Relaxed structures: R-3m KLaS2(10-14) on Fd-3m Si(100)

2 cells of KLaS2(10-14) on 5 of Si(100), with [20-2-1] along [01-3]; the film is strained by +0.5% and −2.2% in the plane and +0.6% along its normal. The learned potential PET-MAD placed the film on the substrate, for up to three pairs of terminations. DFT then relaxed up to 6 Å on each side of the interface, with the rest of the substrate held and the rest of the film rigid, and the same atoms of each slab alone.

The interface (10 H, 12 K, 12 La, 24 S and 85 Si atoms), relaxed in r2SCAN+rVV10:
143
Lattice="3.8403 7.6806 0 -7.6806 3.8403 0 0 0 56" pbc="T T F"
H -1.918 1.659 7.47
H -5.758 5.5 7.47
H -1.918 5.5 7.47
H 1.923 5.5 7.47
H -1.918 9.34 7.47
H -5.766 3.691 8.62
H -1.926 3.691 8.62
H -5.766 7.531 8.62
H -1.926 7.531 8.62
H 1.915 7.531 8.62
Si -1.921 2.223 8.844
Si -5.761 6.063 8.844
Si -1.92 6.063 8.844
Si 1.92 6.063 8.844
Si -1.921 9.904 8.844
Si -0.001 1.895 10.135
Si -3.842 5.736 10.135
Si -0.001 5.736 10.135
Si -3.842 9.576 10.135
Si -0.001 9.576 10.135
Si -3.84 3.818 11.491
Si 0 3.818 11.491
Si -3.84 7.658 11.491
Si 0 7.658 11.491
Si -3.84 11.498 11.491
Si -5.761 3.842 12.847
Si -1.921 3.842 12.847
Si 1.92 3.842 12.847
Si -1.921 7.683 12.847
Si 1.92 7.683 12.847
Si -1.92 1.92 14.202
Si -5.76 5.76 14.202
Si -1.92 5.76 14.202
Si 1.92 5.76 14.202
Si -1.92 9.601 14.202
Si -3.84 1.92 15.56
Si 0 1.92 15.56
Si -3.84 5.76 15.56
Si 0 5.76 15.56
Si -3.84 9.601 15.56
Si 0 0 16.917
Si -3.84 3.84 16.917
Si 0 3.84 16.917
Si -3.84 7.681 16.917
Si 0 7.681 16.917
Si -5.76 3.84 18.275
Si -1.92 3.84 18.275
Si 1.92 3.84 18.275
Si -1.92 7.681 18.275
Si 1.92 7.681 18.275
Si -1.92 1.92 19.633
Si -5.76 5.76 19.633
Si -1.92 5.76 19.633
Si 1.92 5.76 19.633
Si -1.92 9.601 19.633
Si -3.84 1.92 20.991
Si 0 1.92 20.991
Si -3.84 5.76 20.991
Si 0 5.76 20.991
Si -3.84 9.601 20.991
Si 0 0 22.349
Si -3.84 3.84 22.349
Si 0 3.84 22.349
Si -3.84 7.681 22.349
Si 0 7.681 22.349
Si -5.76 3.84 23.706
Si -1.92 3.84 23.706
Si 1.92 3.84 23.706
Si -1.92 7.681 23.706
Si 1.92 7.681 23.706
Si -1.92 1.92 25.064
Si -5.76 5.76 25.064
Si -1.92 5.76 25.064
Si 1.92 5.76 25.064
Si -1.92 9.601 25.064
Si 0.005 5.667 26.399
Si -0.004 9.57 26.379
Si -3.837 9.671 26.404
Si 0.008 1.932 26.483
Si -3.844 5.78 26.453
Si -0.01 7.606 27.651
Si -3.868 7.784 27.747
Si -3.868 3.764 27.786
Si 0.048 3.838 27.904
Si -7.639 3.858 27.872
Si -1.916 7.662 28.999
Si 1.864 7.653 29.079
Si -1.915 4.015 29.238
Si -5.705 3.847 29.276
Si -5.669 7.771 29.253
Si -2.781 1.997 29.892
Si -5.079 5.803 30.425
Si -2.627 5.902 30.376
Si -1.28 9.457 30.387
Si 1.327 5.896 30.544
S 2.255 6.433 32.527
S -1.616 8.788 32.463
La -0.679 5.755 32.846
La -4.47 7.513 32.772
K -6.401 4.029 32.97
K -2.446 1.924 33.181
S 0.401 3.179 33.233
S -3.367 4.894 33.382
S -4.379 7.806 35.713
S -0.54 5.956 35.799
K -1.436 8.998 36.037
La 0.509 3.229 36.076
La -3.326 5.139 36.118
K 2.428 6.998 36.059
S -2.274 2.395 36.294
S -6.157 4.354 36.272
S 0.46 3.119 39.001
S -3.38 5.04 39.001
La -2.329 2.345 39.168
La -6.17 4.265 39.168
K -0.41 6.185 39.168
K -4.25 8.106 39.168
S 2.561 7.332 39.338
S -1.279 9.252 39.338
S -2.369 2.261 42.08
S -6.21 4.181 42.08
K 0.601 3.406 42.247
K -3.239 5.327 42.247
La 2.522 7.246 42.247
La -1.319 9.166 42.247
S -0.269 6.473 42.417
S -4.109 8.393 42.417
S 2.48 7.177 45.155
S -1.36 9.097 45.155
K -2.237 2.536 45.312
K -6.077 4.457 45.312
La -0.3 6.41 45.327
La -4.14 8.33 45.327
S 0.734 3.678 45.439
S -3.106 5.598 45.439
La 0.659 3.528 48.238
La -3.181 5.448 48.238
S -0.37 6.274 48.191
S -4.21 8.194 48.191
K 2.63 7.466 48.43
K -1.21 9.386 48.43
S -2.065 2.876 48.489
S -5.906 4.796 48.489

The strained slab of R-3m KLaS2(10-14) alone (12 K, 12 La and 24 S atoms), relaxed in r2SCAN+rVV10:
48
Lattice="3.8403 7.6806 0 -7.6806 3.8403 0 0 0 28.8" pbc="T T F"
K -2.413 2.171 6.646
K -6.255 4.09 6.64
S 2.28 6.759 6.607
S -1.561 8.679 6.606
S 0.585 3.369 6.89
S -3.255 5.289 6.889
La -0.451 6.099 6.861
La -4.291 8.019 6.862
S -0.537 5.926 9.658
S -4.377 7.846 9.658
La 0.502 3.201 9.77
La -3.339 5.121 9.77
K 2.439 7.078 9.8
K -1.401 8.998 9.799
S -2.276 2.446 9.944
S -6.117 4.366 9.944
S 0.472 3.137 12.689
S -3.368 5.057 12.689
La -2.318 2.362 12.857
La -6.158 4.282 12.857
K -0.398 6.203 12.856
K -4.239 8.123 12.856
S 2.573 7.349 13.026
S -1.268 9.27 13.026
S -2.358 2.278 15.768
S -6.198 4.199 15.768
K 0.612 3.424 15.935
K -3.228 5.344 15.935
La 2.533 7.264 15.935
La -1.307 9.184 15.935
S -0.257 6.491 16.105
S -4.097 8.411 16.105
S 2.492 7.195 18.843
S -1.348 9.115 18.843
K -2.225 2.554 19
K -6.066 4.474 19
La -0.288 6.428 19.015
La -4.128 8.348 19.015
S 0.746 3.696 19.127
S -3.094 5.616 19.127
La 0.671 3.545 21.926
La -3.17 5.465 21.926
S -0.358 6.291 21.879
S -4.198 8.212 21.879
K 2.642 7.484 22.118
K -1.199 9.404 22.118
S -2.054 2.894 22.177
S -5.894 4.814 22.177
